Relaxed structures from a DFT study of these cases:
- interstitial S in NiAl (Pm-3m)
- S on Ni's site in NiAl (Pm-3m)
- S on Al's site in NiAl (Pm-3m)

They can include metastable forms and reference structures, such as a clean host or a free molecule. Learned potentials proposed many of the starting structures, and made any amorphous part.

A periodic cell (Al108Ni108S), relaxed in r2SCAN:
217
Lattice="8.5921 8.5921 8.5921 -8.5921 8.5921 -8.5921 -8.5921 -8.5921 8.5921" pbc="T T T"
Ni -8.592 5.786 -5.736
Ni -5.603 11.522 -5.603
Ni -8.592 8.455 -5.395
Al -10.02 4.32 -4.316
Al -7.164 4.32 -4.316
Al -7.075 7.134 -4.258
Al -7.087 10.027 -4.263
Ni -8.592 5.746 -2.872
Ni -5.72 5.732 -2.863
Ni -8.592 8.59 -2.86
Ni -5.671 8.591 -2.846
Ni -5.695 11.462 -2.848
Al -12.838 4.328 -1.467
Al -4.346 4.328 -1.467
Al -10.007 4.316 -1.449
Al -7.177 4.316 -1.449
Al -1.427 4.276 -1.422
Al -1.424 7.141 -1.411
Al -7.153 7.172 -1.434
Al -4.284 7.159 -1.422
Al -7.147 10.021 -1.438
Al -4.271 10.029 -1.415
Al -1.419 10.03 -1.404
Al -1.428 12.912 -1.412
Ni -14.195 2.93 -0.125
Ni -2.99 2.93 -0.125
Ni -11.412 2.889 -0.031
Ni -8.592 2.883 -0.015
Ni -5.772 2.889 -0.031
Ni 0 2.852 0.043
Ni -11.435 5.746 0.004
Ni -8.592 5.749 -0.005
Ni -5.75 5.746 0.004
Ni -2.885 5.715 -0.007
Ni 0 5.704 0.024
Ni -5.719 8.596 -0.002
Ni -2.855 8.58 0.01
Ni 0 8.576 0.019
Ni -2.853 11.476 0.01
Ni 0 11.492 0.018
Ni 0 14.378 0.008
Al -15.706 -1.409 1.432
Al -1.478 -1.409 1.432
S 0 0.959 1.432
Al -12.686 1.43 1.432
Al -9.983 1.438 1.432
Al -7.201 1.438 1.432
Al -4.498 1.43 1.432
Al -15.172 1.605 1.432
Al -2.013 1.605 1.432
Al -12.847 4.3 1.432
Al -10.008 4.311 1.432
Al -7.176 4.311 1.432
Al -4.337 4.3 1.432
Al -1.487 4.305 1.432
Al -1.44 7.143 1.432
Al -7.17 7.184 1.432
Al -4.3 7.159 1.432
Al -7.161 10.017 1.432
Al -4.289 10.029 1.432
Al -1.427 10.032 1.432
Al 1.427 10.032 1.432
Al -1.433 12.924 1.432
Al 1.433 12.924 1.432
Ni 0 2.852 2.821
Ni 0 5.704 2.84
Ni 0 8.576 2.845
Ni 0 11.492 2.846
Ni -14.197 -0.021 2.879
Ni -11.399 -0.022 2.892
Ni -8.592 -0.008 2.879
Ni -5.786 -0.022 2.892
Ni -2.988 -0.021 2.879
Ni -11.412 2.889 2.895
Ni -8.592 2.883 2.879
Ni -5.772 2.889 2.895
Ni -11.435 5.746 2.86
Ni -8.592 5.749 2.869
Ni -5.75 5.746 2.86
Ni -2.885 5.715 2.871
Ni -5.719 8.596 2.866
Ni -2.855 8.58 2.854
Ni 2.855 8.58 2.854
Ni -2.853 11.476 2.854
Ni 2.853 11.476 2.854
Ni -2.99 2.93 2.989
Al -10.001 -1.45 4.318
Al -7.184 -1.45 4.318
Al -1.517 -1.458 4.334
Al -12.837 -1.446 4.317
Al -4.348 -1.446 4.317
Al -12.822 1.428 4.327
Al -10 1.436 4.32
Al -7.184 1.436 4.32
Al -4.362 1.428 4.327
Al -1.505 1.435 4.329
Al -12.838 4.328 4.331
Al -10.007 4.316 4.313
Al -7.177 4.316 4.313
Al -4.346 4.328 4.331
Al -1.427 4.276 4.286
Al 1.427 4.276 4.286
Al -1.424 7.141 4.275
Al 1.424 7.141 4.275
Al -7.153 7.172 4.298
Al -4.284 7.159 4.286
Al 4.284 7.159 4.286
Al -7.147 10.021 4.302
Al -4.271 10.029 4.279
Al -1.419 10.03 4.268
Al 1.419 10.03 4.268
Al 4.271 10.029 4.279
Ni -11.44 -2.877 5.737
Ni -5.744 -2.877 5.737
Ni -2.873 -2.86 5.729
Ni -2.921 -0.001 5.746
Ni 0 2.838 5.709
Ni -2.898 2.87 5.744
Ni -8.592 5.746 5.736
Ni -5.72 5.732 5.727
Ni -2.848 5.715 5.719
Ni 0 5.701 5.703
Ni 2.848 5.715 5.719
Ni 5.72 5.732 5.727
Ni -8.592 8.59 5.724
Ni -5.671 8.591 5.71
Ni -2.828 8.587 5.698
Ni 0 8.583 5.694
Ni 2.828 8.587 5.698
Ni 5.671 8.591 5.71
Ni -5.695 11.462 5.712
Ni -2.831 11.47 5.698
Ni 0 11.471 5.698
Ni 2.831 11.47 5.698
Ni 5.695 11.462 5.712
Ni -8.592 -2.891 5.753
Ni -11.42 -0.005 5.758
Ni -8.592 -0.009 5.762
Ni -5.765 -0.005 5.758
Ni -11.423 2.878 5.758
Ni -8.592 2.879 5.758
Ni -5.761 2.878 5.758
Al -1.425 4.277 7.147
Al 1.425 4.277 7.147
Al -7.075 7.134 7.122
Al -4.245 7.146 7.139
Al -1.409 7.142 7.138
Al 1.409 7.142 7.138
Al 4.245 7.146 7.139
Al 7.075 7.134 7.122
Al -7.087 10.027 7.127
Al -4.23 10.02 7.129
Al -1.408 10.028 7.136
Al 1.408 10.028 7.136
Al 4.23 10.02 7.129
Al 7.087 10.027 7.127
Al -7.165 -4.316 7.17
Al -7.168 -1.451 7.181
Al -4.308 -1.433 7.17
Al -1.439 -1.421 7.159
Al -7.173 1.438 7.188
Al -4.321 1.437 7.177
Al -1.445 1.429 7.154
Al -7.164 4.32 7.18
Al -4.295 4.298 7.169
Al 4.295 4.298 7.169
Ni -8.592 8.455 8.259
Ni -5.707 -2.877 8.585
Ni -5.738 -0.012 8.602
Ni -2.873 0.004 8.59
Ni 0 0.011 8.554
Ni 0 2.848 8.586
Ni -5.739 2.884 8.602
Ni -2.861 2.86 8.582
Ni 2.861 2.86 8.582
Ni -5.686 5.734 8.601
Ni -2.833 5.713 8.583
Ni 0 5.699 8.584
Ni 2.833 5.713 8.583
Ni 5.686 5.734 8.601
Ni -5.605 8.571 8.578
Ni -2.806 8.57 8.564
Ni 0 8.585 8.577
Ni 2.806 8.57 8.564
Ni 5.605 8.571 8.578
Al -7.105 -4.287 10.024
Al -7.152 -1.449 10.024
Al -4.292 -1.434 10.024
Al -1.422 -1.408 10.024
Al -4.303 1.437 10.024
Al -1.431 1.424 10.024
Al -4.276 4.291 10.024
Al -1.425 4.276 10.024
Al 1.425 4.276 10.024
Al 4.276 4.291 10.024
Al -4.231 7.149 10.024
Al -1.406 7.144 10.024
Al 1.406 7.144 10.024
Al 4.231 7.149 10.024
Ni -5.686 5.734 11.448
Ni 5.686 5.734 11.448
Ni -5.707 -2.877 11.463
Ni -2.873 0.004 11.458
Ni 0 0.011 11.494
Ni 0 2.848 11.462
Ni -2.861 2.86 11.466
Ni 2.861 2.86 11.466
Ni -2.833 5.713 11.466
Ni 0 5.699 11.464
Ni 2.833 5.713 11.466
Al -1.439 -1.421 12.89
Al -1.445 1.429 12.894
Al -4.295 4.298 12.879
Al -1.425 4.277 12.901
Al 1.425 4.277 12.901
Al 4.295 4.298 12.879
Ni 0 2.838 14.339

A periodic cell (Al108Ni107S), relaxed in r2SCAN:
216
Lattice="8.5921 8.5921 8.5921 -8.5921 8.5921 -8.5921 -8.5921 -8.5921 8.5921" pbc="T T T"
Al -7.118 7.118 -7.118
Ni -8.592 5.753 -5.753
Ni -5.753 8.592 -5.753
Ni -5.705 5.705 -5.705
Al -10.018 4.298 -4.298
Al -7.166 4.298 -4.298
Al -4.296 4.296 -4.296
Al -7.154 7.154 -4.28
Al -4.298 7.166 -4.298
Al -4.298 10.018 -4.298
Ni -11.452 2.868 -2.868
Ni -8.592 2.865 -2.865
Ni -5.732 2.868 -2.868
Ni -2.887 2.887 -2.887
Ni -8.592 5.728 -2.863
Ni -5.725 5.725 -2.86
Ni -2.868 5.732 -2.868
Ni -5.728 8.592 -2.863
Ni -2.865 8.592 -2.865
Ni -2.868 11.452 -2.868
Al -1.474 1.474 -1.474
Al -12.872 1.438 -1.438
Al -10.019 1.433 -1.433
Al -7.165 1.433 -1.433
Al -4.312 1.438 -1.438
Al -10.024 4.296 -1.432
Al -7.16 4.296 -1.432
Al -4.294 4.294 -1.426
Al -1.438 4.312 -1.438
Al -7.159 7.159 -1.427
Al -4.296 7.16 -1.432
Al -1.433 7.165 -1.433
Al -4.296 10.024 -1.432
Al -1.433 10.019 -1.433
Al -1.438 12.872 -1.438
Ni -14.24 0 0
Ni -11.442 0 0
Ni -8.592 0 0
Ni -5.742 0 0
Ni -2.944 0 0
S 0 0 0
Ni -2.839 2.839 0
Ni -11.455 2.864 0
Ni -8.592 2.869 0
Ni -5.729 2.864 0
Ni 0 2.944 0
Ni -8.592 5.723 0
Ni -5.727 5.727 0
Ni -2.864 5.729 0
Ni 0 5.742 0
Ni -5.723 8.592 0
Ni -2.869 8.592 0
Ni 0 8.592 0
Ni 0 11.442 0
Ni -2.864 11.455 0
Ni 0 14.24 0
Al -12.872 -1.438 1.438
Al -10.019 -1.433 1.433
Al -7.165 -1.433 1.433
Al -4.312 -1.438 1.438
Al -12.872 1.438 1.438
Al -10.019 1.433 1.433
Al -7.165 1.433 1.433
Al -4.312 1.438 1.438
Al -10.024 4.296 1.432
Al -7.16 4.296 1.432
Al -4.294 4.294 1.426
Al -1.438 4.312 1.438
Al 1.438 4.312 1.438
Al -7.159 7.159 1.427
Al -4.296 7.16 1.432
Al -1.433 7.165 1.433
Al 1.433 7.165 1.433
Al -4.296 10.024 1.432
Al -1.433 10.019 1.433
Al 1.433 10.019 1.433
Al -1.438 12.872 1.438
Al 1.438 12.872 1.438
Al -1.474 -1.474 1.474
Al -1.474 1.474 1.474
Al 1.474 1.474 1.474
Ni -2.839 0 2.839
Ni 0 2.839 2.839
Ni -11.452 -2.868 2.868
Ni -8.592 -2.865 2.865
Ni -5.732 -2.868 2.868
Ni -2.887 -2.887 2.887
Ni -11.455 0 2.864
Ni -8.592 0 2.869
Ni -5.729 0 2.864
Ni 0 0 2.944
Ni -11.452 2.868 2.868
Ni -8.592 2.865 2.865
Ni -5.732 2.868 2.868
Ni -2.887 2.887 2.887
Ni 2.887 2.887 2.887
Ni -8.592 5.728 2.863
Ni -5.725 5.725 2.86
Ni -2.868 5.732 2.868
Ni 0 5.729 2.864
Ni 2.868 5.732 2.868
Ni -5.728 8.592 2.863
Ni -2.865 8.592 2.865
Ni 0 8.592 2.869
Ni 2.865 8.592 2.865
Ni -2.868 11.452 2.868
Ni 0 11.455 2.864
Ni 2.868 11.452 2.868
Al -10.018 -4.298 4.298
Al -7.166 -4.298 4.298
Al -4.296 -4.296 4.296
Al -10.024 -1.432 4.296
Al -7.16 -1.432 4.296
Al -4.294 -1.426 4.294
Al -1.438 -1.438 4.312
Al -10.024 1.432 4.296
Al -7.16 1.432 4.296
Al -4.294 1.426 4.294
Al -1.438 1.438 4.312
Al 1.438 1.438 4.312
Al -10.018 4.298 4.298
Al -7.166 4.298 4.298
Al -4.296 4.296 4.296
Al -1.426 4.294 4.294
Al 1.426 4.294 4.294
Al 4.296 4.296 4.296
Al -7.154 7.154 4.28
Al -4.298 7.166 4.298
Al -1.432 7.16 4.296
Al 1.432 7.16 4.296
Al 4.298 7.166 4.298
Al -4.298 10.018 4.298
Al -1.432 10.024 4.296
Al 1.432 10.024 4.296
Al 4.298 10.018 4.298
Ni -5.705 -5.705 5.705
Ni -8.592 -2.863 5.728
Ni -5.725 -2.86 5.725
Ni -2.868 -2.868 5.732
Ni -8.592 0 5.723
Ni -5.727 0 5.727
Ni -2.864 0 5.729
Ni 0 0 5.742
Ni -8.592 2.863 5.728
Ni -5.725 2.86 5.725
Ni -2.868 2.868 5.732
Ni 0 2.864 5.729
Ni 2.868 2.868 5.732
Ni -5.705 5.705 5.705
Ni -2.86 5.725 5.725
Ni 0 5.727 5.727
Ni 2.86 5.725 5.725
Ni 5.705 5.705 5.705
Ni -2.863 8.592 5.728
Ni 0 8.592 5.723
Ni 2.863 8.592 5.728
Ni -8.592 -5.753 5.753
Ni -8.592 5.753 5.753
Ni -5.753 8.592 5.753
Ni 5.753 8.592 5.753
Al -7.118 -7.118 7.118
Al -7.118 7.118 7.118
Al 7.118 7.118 7.118
Al -7.154 -4.28 7.154
Al -4.298 -4.298 7.166
Al -7.159 -1.427 7.159
Al -4.296 -1.432 7.16
Al -1.433 -1.433 7.165
Al -7.159 1.427 7.159
Al -4.296 1.432 7.16
Al -1.433 1.433 7.165
Al 1.433 1.433 7.165
Al -7.154 4.28 7.154
Al -4.298 4.298 7.166
Al -1.432 4.296 7.16
Al 1.432 4.296 7.16
Al 4.298 4.298 7.166
Al -4.28 7.154 7.154
Al -1.427 7.159 7.159
Al 1.427 7.159 7.159
Al 4.28 7.154 7.154
Ni -5.753 -5.753 8.592
Ni -5.728 -2.863 8.592
Ni -2.865 -2.865 8.592
Ni -5.723 0 8.592
Ni -2.869 0 8.592
Ni 0 0 8.592
Ni -5.728 2.863 8.592
Ni -2.865 2.865 8.592
Ni 0 2.869 8.592
Ni 2.865 2.865 8.592
Ni -2.863 5.728 8.592
Ni 0 5.723 8.592
Ni 2.863 5.728 8.592
Ni -5.753 5.753 8.592
Ni 5.753 5.753 8.592
Al -4.298 -4.298 10.018
Al -4.296 -1.432 10.024
Al -1.433 -1.433 10.019
Al -4.296 1.432 10.024
Al -1.433 1.433 10.019
Al 1.433 1.433 10.019
Al -4.298 4.298 10.018
Al -1.432 4.296 10.024
Al 1.432 4.296 10.024
Al 4.298 4.298 10.018
Ni 0 0 11.442
Ni -2.868 -2.868 11.452
Ni -2.864 0 11.455
Ni -2.868 2.868 11.452
Ni 0 2.864 11.455
Ni 2.868 2.868 11.452
Al -1.438 -1.438 12.872
Al -1.438 1.438 12.872
Al 1.438 1.438 12.872
Ni 0 0 14.24

A periodic cell (Al107Ni108S), relaxed in r2SCAN:
216
Lattice="8.5921 8.5921 8.5921 -8.5921 8.5921 -8.5921 -8.5921 -8.5921 8.5921" pbc="T T T"
Ni -5.758 8.622 -5.758
Al -10.027 4.295 -4.293
Al -7.16 4.294 -4.295
Al -4.293 4.295 -4.293
Al -7.16 7.166 -4.302
Al -4.308 7.172 -4.308
Al -4.302 10.024 -4.302
Ni -11.463 2.865 -2.857
Ni -8.593 2.865 -2.864
Ni -5.727 2.865 -2.864
Ni -2.857 2.865 -2.857
Ni -8.593 5.735 -2.871
Ni -5.728 5.735 -2.871
Ni -2.864 5.728 -2.864
Ni -5.724 8.588 -2.85
Ni -2.871 8.592 -2.871
Ni -2.871 11.457 -2.871
Al -12.894 1.432 -1.426
Al -10.022 1.432 -1.433
Al -4.298 1.432 -1.433
Al -1.426 1.432 -1.426
Al -10.023 4.299 -1.435
Al -7.16 4.301 -1.437
Al -4.297 4.299 -1.435
Al -1.42 4.284 -1.42
Al -7.16 7.159 -1.43
Al -4.293 7.157 -1.431
Al -1.435 7.161 -1.435
Al -4.295 10.024 -1.43
Al -1.437 10.024 -1.437
Al -1.435 12.887 -1.435
Ni -14.35 0.03 0.03
Ni 0.03 0.03 0.03
Ni 0.03 2.834 0.03
Ni -11.442 2.868 -0.004
Ni -8.586 2.868 -0.004
Ni -5.734 2.868 -0.004
Ni -2.878 2.868 -0.004
Ni -8.593 5.728 -0.001
Ni -5.727 5.728 -0.001
Ni -2.857 5.721 -0.001
Ni -0.004 5.742 -0.004
Ni -5.724 8.588 0.006
Ni -2.864 8.591 -0.001
Ni -0.004 8.598 -0.004
Ni -2.864 11.457 -0.001
Ni -0.004 11.45 -0.004
Ni -0.004 14.306 -0.004
Al -12.894 -1.426 1.432
Al -10.022 -1.433 1.432
Al -4.298 -1.433 1.432
Al -1.426 -1.426 1.432
Al -12.821 1.432 1.432
Al -10.006 1.432 1.432
Al -7.16 1.432 1.432
Al -4.314 1.432 1.432
Al -1.5 1.432 1.432
S 1.432 1.432 1.432
Al -10.022 4.297 1.432
Al -7.16 4.298 1.432
Al -4.298 4.297 1.432
Al -1.426 4.29 1.432
Al 1.432 4.364 1.432
Al -7.16 7.158 1.432
Al -4.291 7.155 1.432
Al -1.433 7.163 1.432
Al 1.432 7.178 1.432
Al -4.294 10.024 1.432
Al -1.434 10.024 1.432
Al 1.432 10.024 1.432
Al -1.433 12.886 1.432
Al 1.432 12.87 1.432
Al 1.432 15.685 1.432
Ni 0.03 0.03 2.834
Ni 0.03 2.834 2.834
Ni 2.834 2.834 2.834
Ni -11.463 -2.857 2.865
Ni -8.593 -2.864 2.865
Ni -5.727 -2.864 2.865
Ni -2.857 -2.857 2.865
Ni -11.442 -0.004 2.868
Ni -8.586 -0.004 2.868
Ni -5.734 -0.004 2.868
Ni -2.878 -0.004 2.868
Ni -11.442 2.868 2.868
Ni -8.586 2.868 2.868
Ni -5.734 2.868 2.868
Ni -2.878 2.868 2.868
Ni -8.593 5.728 2.865
Ni -5.727 5.728 2.865
Ni -2.857 5.721 2.865
Ni -0.004 5.742 2.868
Ni 2.868 5.742 2.868
Ni -5.724 8.588 2.858
Ni -2.864 8.591 2.865
Ni -0.004 8.598 2.868
Ni 2.868 8.598 2.868
Ni -2.864 11.457 2.865
Ni -0.004 11.45 2.868
Ni 2.868 11.45 2.868
Ni -0.004 14.306 2.868
Ni 2.868 14.306 2.868
Al -10.027 -4.293 4.295
Al -7.16 -4.295 4.294
Al -4.293 -4.293 4.295
Al -10.023 -1.435 4.299
Al -7.16 -1.437 4.301
Al -4.297 -1.435 4.299
Al -1.42 -1.42 4.284
Al -10.022 1.432 4.297
Al -7.16 1.432 4.298
Al -4.298 1.432 4.297
Al -1.426 1.432 4.29
Al -10.023 4.299 4.299
Al -7.16 4.301 4.301
Al -4.297 4.299 4.299
Al -1.42 4.284 4.284
Al 1.432 4.29 4.29
Al 4.284 4.284 4.284
Al -7.16 7.159 4.294
Al -4.293 7.157 4.295
Al -1.435 7.161 4.299
Al 1.432 7.163 4.297
Al 4.299 7.161 4.299
Al -4.295 10.024 4.294
Al -1.437 10.024 4.301
Al 1.432 10.024 4.298
Al 4.301 10.024 4.301
Al 1.432 1.432 4.364
Ni -8.593 -2.871 5.735
Ni -5.728 -2.871 5.735
Ni -2.864 -2.864 5.728
Ni -8.593 -0.001 5.728
Ni -5.727 -0.001 5.728
Ni -2.857 -0.001 5.721
Ni -0.004 -0.004 5.742
Ni -8.593 2.865 5.728
Ni -5.727 2.865 5.728
Ni -2.857 2.865 5.721
Ni -0.004 2.868 5.742
Ni 2.868 2.868 5.742
Ni -8.593 5.735 5.735
Ni -5.728 5.735 5.735
Ni -2.864 5.728 5.728
Ni -0.001 5.721 5.721
Ni 2.865 5.721 5.721
Ni 5.728 5.728 5.728
Ni -5.724 8.588 5.714
Ni -2.871 8.592 5.735
Ni -0.001 8.591 5.728
Ni 2.865 8.591 5.728
Ni 5.735 8.592 5.735
Al -7.16 -4.302 7.166
Al -4.308 -4.308 7.172
Al -7.16 -1.43 7.159
Al -4.293 -1.431 7.157
Al -1.435 -1.435 7.161
Al -7.16 1.432 7.158
Al -4.291 1.432 7.155
Al -1.433 1.432 7.163
Al 1.432 1.432 7.178
Al -7.16 4.294 7.159
Al -4.293 4.295 7.157
Al -1.435 4.299 7.161
Al 1.432 4.297 7.163
Al 4.299 4.299 7.161
Al -7.16 7.166 7.166
Al -4.308 7.172 7.172
Al -1.431 7.157 7.157
Al 1.432 7.155 7.155
Al 4.295 7.157 7.157
Al 7.172 7.172 7.172
Al 1.432 10.024 7.158
Ni -5.758 -5.758 8.622
Ni -5.724 -2.85 8.588
Ni -2.871 -2.871 8.592
Ni -5.724 0.006 8.588
Ni -2.864 -0.001 8.591
Ni -0.004 -0.004 8.598
Ni -5.724 2.858 8.588
Ni -2.864 2.865 8.591
Ni -0.004 2.868 8.598
Ni 2.868 2.868 8.598
Ni -5.724 5.714 8.588
Ni -2.871 5.735 8.592
Ni -0.001 5.728 8.591
Ni 2.865 5.728 8.591
Ni 5.735 5.735 8.592
Ni -2.85 8.588 8.588
Ni 0.006 8.588 8.588
Ni 2.858 8.588 8.588
Ni 5.714 8.588 8.588
Al -4.302 -4.302 10.024
Al -4.295 -1.43 10.024
Al -1.437 -1.437 10.024
Al -4.294 1.432 10.024
Al -1.434 1.432 10.024
Al 1.432 1.432 10.024
Al -4.295 4.294 10.024
Al -1.437 4.301 10.024
Al 1.432 4.298 10.024
Al 4.301 4.301 10.024
Al 1.432 7.158 10.024
Ni -2.871 -2.871 11.457
Ni -2.864 -0.001 11.457
Ni -0.004 -0.004 11.45
Ni -2.864 2.865 11.457
Ni -0.004 2.868 11.45
Ni 2.868 2.868 11.45
Al -1.435 -1.435 12.887
Al -1.433 1.432 12.886
Al 1.432 1.432 12.87
Ni -0.004 -0.004 14.306
Ni -0.004 2.868 14.306
Ni 2.868 2.868 14.306
Al 1.432 1.432 15.685

A periodic cell (Al107Ni108S), relaxed in r2SCAN:
216
Lattice="8.5921 8.5921 8.5921 -8.5921 8.5921 -8.5921 -8.5921 -8.5921 8.5921" pbc="T T T"
Ni -5.758 8.622 -5.758
Al -10.026 4.296 -4.294
Al -4.294 4.296 -4.294
Al -7.16 7.166 -4.302
Al -4.308 7.172 -4.308
Al -4.3 10.024 -4.299
Al -7.16 10.021 -4.222
Ni -11.463 2.865 -2.857
Ni -8.592 2.865 -2.864
Ni -5.728 2.865 -2.864
Ni -2.857 2.865 -2.857
Ni -8.592 5.735 -2.871
Ni -5.728 5.735 -2.871
Ni -2.864 5.728 -2.864
Ni -2.871 8.591 -2.871
Ni -2.87 11.457 -2.87
Ni -5.723 8.588 -2.849
Al -12.894 1.433 -1.426
Al -10.022 1.433 -1.433
Al -7.16 1.432 -1.433
Al -4.298 1.433 -1.433
Al -1.426 1.433 -1.426
Al -10.023 4.299 -1.435
Al -7.16 4.301 -1.437
Al -4.297 4.299 -1.435
Al -1.42 4.284 -1.42
Al -7.16 7.158 -1.43
Al -4.293 7.157 -1.431
Al -1.435 7.161 -1.436
Al -4.294 10.025 -1.429
Al -1.437 10.024 -1.437
Al -1.435 12.886 -1.435
Ni -14.328 0.008 0.008
Ni 0.008 0.008 0.008
Ni 0.03 2.834 0.03
Ni -11.443 2.868 -0.003
Ni -8.587 2.868 -0.003
Ni -5.733 2.868 -0.003
Ni -2.877 2.868 -0.003
Ni -8.593 5.728 0
Ni -5.727 5.728 0
Ni -2.857 5.721 -0.001
Ni -0.005 5.743 -0.004
Ni -5.724 8.588 0.004
Ni -2.864 8.591 -0.001
Ni -0.004 8.596 -0.004
Ni -2.864 11.458 0
Ni -0.004 11.451 -0.003
Ni -0.005 14.306 -0.004
Al -12.894 -1.426 1.433
Al -10.022 -1.433 1.433
Al -7.16 -1.433 1.432
Al -4.298 -1.433 1.433
Al -1.426 -1.426 1.433
Al -12.824 1.426 1.426
Al -10.008 1.432 1.432
Al -7.16 1.432 1.432
Al -4.312 1.432 1.432
Al -1.496 1.426 1.426
Al -10.022 4.297 1.432
Al -7.16 4.298 1.432
Al -4.298 4.297 1.432
Al -1.428 4.293 1.432
Al -7.16 7.158 1.432
Al -4.291 7.156 1.432
Al -1.434 7.163 1.433
Al 1.432 7.179 1.432
Al -4.294 10.024 1.432
Al -1.434 10.024 1.432
Al 1.432 10.024 1.432
Al -1.432 12.886 1.433
Al 1.432 12.874 1.431
S 1.432 1.513 1.513
Ni 0.03 0.03 2.834
Ni 0.03 2.834 2.834
Ni 2.834 2.834 2.834
Ni -11.463 -2.857 2.865
Ni -8.592 -2.864 2.865
Ni -5.728 -2.864 2.865
Ni -2.857 -2.857 2.865
Ni -11.443 -0.003 2.868
Ni -8.587 -0.003 2.868
Ni -5.733 -0.003 2.868
Ni -2.877 -0.003 2.868
Ni -11.446 2.865 2.865
Ni -8.587 2.867 2.867
Ni -5.733 2.867 2.867
Ni -2.875 2.865 2.865
Ni -8.593 5.728 2.865
Ni -5.728 5.728 2.865
Ni -2.858 5.722 2.865
Ni -0.003 5.741 2.868
Ni 2.867 5.741 2.868
Ni -5.724 8.589 2.859
Ni -2.864 8.592 2.865
Ni -0.004 8.597 2.868
Ni 2.868 8.597 2.868
Ni -2.864 11.457 2.865
Ni -0.003 11.45 2.867
Ni 2.867 11.45 2.867
Ni -0.001 14.309 2.866
Ni 2.865 14.309 2.866
Al -10.026 -4.294 4.296
Al -4.294 -4.294 4.296
Al -10.023 -1.435 4.299
Al -7.16 -1.437 4.301
Al -4.297 -1.435 4.299
Al -1.42 -1.42 4.284
Al -10.022 1.432 4.297
Al -7.16 1.432 4.298
Al -4.298 1.432 4.297
Al -1.428 1.432 4.293
Al -10.024 4.298 4.298
Al -7.16 4.3 4.3
Al -4.296 4.298 4.298
Al -1.422 4.286 4.286
Al 1.432 4.295 4.295
Al 4.286 4.286 4.286
Al -7.16 7.159 4.294
Al -4.293 7.157 4.294
Al -1.435 7.161 4.299
Al 1.432 7.163 4.298
Al 4.299 7.161 4.299
Al -4.296 10.025 4.294
Al -1.436 10.025 4.301
Al 1.432 10.024 4.298
Al 4.3 10.025 4.301
Al 1.432 12.886 4.296
Ni -8.592 -2.871 5.735
Ni -5.728 -2.871 5.735
Ni -2.864 -2.864 5.728
Ni -8.593 0 5.728
Ni -5.727 0 5.728
Ni -2.857 -0.001 5.721
Ni -0.005 -0.004 5.743
Ni -8.593 2.865 5.728
Ni -5.728 2.865 5.728
Ni -2.858 2.865 5.722
Ni -0.003 2.868 5.741
Ni 2.867 2.868 5.741
Ni -8.592 5.734 5.734
Ni -5.728 5.734 5.734
Ni -2.864 5.727 5.727
Ni -0.002 5.723 5.723
Ni 2.866 5.723 5.723
Ni 5.728 5.727 5.727
Ni -5.723 8.588 5.714
Ni -2.87 8.592 5.734
Ni -0.001 8.592 5.728
Ni 2.865 8.592 5.728
Ni 5.734 8.592 5.734
Al -7.16 10.016 7.106
Al -7.16 -4.302 7.166
Al -4.308 -4.308 7.172
Al -7.16 -1.43 7.158
Al -4.293 -1.431 7.157
Al -1.435 -1.436 7.161
Al -7.16 1.432 7.158
Al -4.291 1.432 7.156
Al -1.434 1.433 7.163
Al 1.432 1.432 7.179
Al -7.16 4.294 7.159
Al -4.293 4.294 7.157
Al -1.435 4.299 7.161
Al 1.432 4.298 7.163
Al 4.299 4.299 7.161
Al -7.16 7.165 7.165
Al -4.304 7.168 7.168
Al -1.43 7.157 7.157
Al 1.432 7.156 7.156
Al 4.294 7.157 7.157
Al 7.168 7.168 7.168
Ni -5.758 -5.758 8.622
Ni -2.871 -2.871 8.591
Ni -5.723 -2.849 8.588
Ni -5.724 0.004 8.588
Ni -2.864 -0.001 8.591
Ni -0.004 -0.004 8.596
Ni -5.724 2.859 8.589
Ni -2.864 2.865 8.592
Ni -0.004 2.868 8.597
Ni 2.868 2.868 8.597
Ni -5.723 5.714 8.588
Ni -2.87 5.734 8.592
Ni -0.001 5.728 8.592
Ni 2.865 5.728 8.592
Ni 5.734 5.734 8.592
Ni -2.849 8.586 8.586
Ni 0.004 8.588 8.588
Ni 2.86 8.588 8.588
Ni 5.713 8.586 8.586
Al -4.3 -4.299 10.024
Al -7.16 -4.222 10.021
Al -4.294 -1.429 10.025
Al -1.437 -1.437 10.024
Al -4.294 1.432 10.024
Al -1.434 1.432 10.024
Al 1.432 1.432 10.024
Al -4.296 4.294 10.025
Al -1.436 4.301 10.025
Al 1.432 4.298 10.024
Al 4.3 4.301 10.025
Al -7.16 7.106 10.016
Ni -2.87 -2.87 11.457
Ni -2.864 0 11.458
Ni -0.004 -0.003 11.451
Ni -2.864 2.865 11.457
Ni -0.003 2.867 11.45
Ni 2.867 2.867 11.45
Al -1.435 -1.435 12.886
Al -1.432 1.433 12.886
Al 1.432 1.431 12.874
Al 1.432 4.296 12.886
Ni -0.005 -0.004 14.306
Ni -0.001 2.866 14.309
Ni 2.865 2.866 14.309
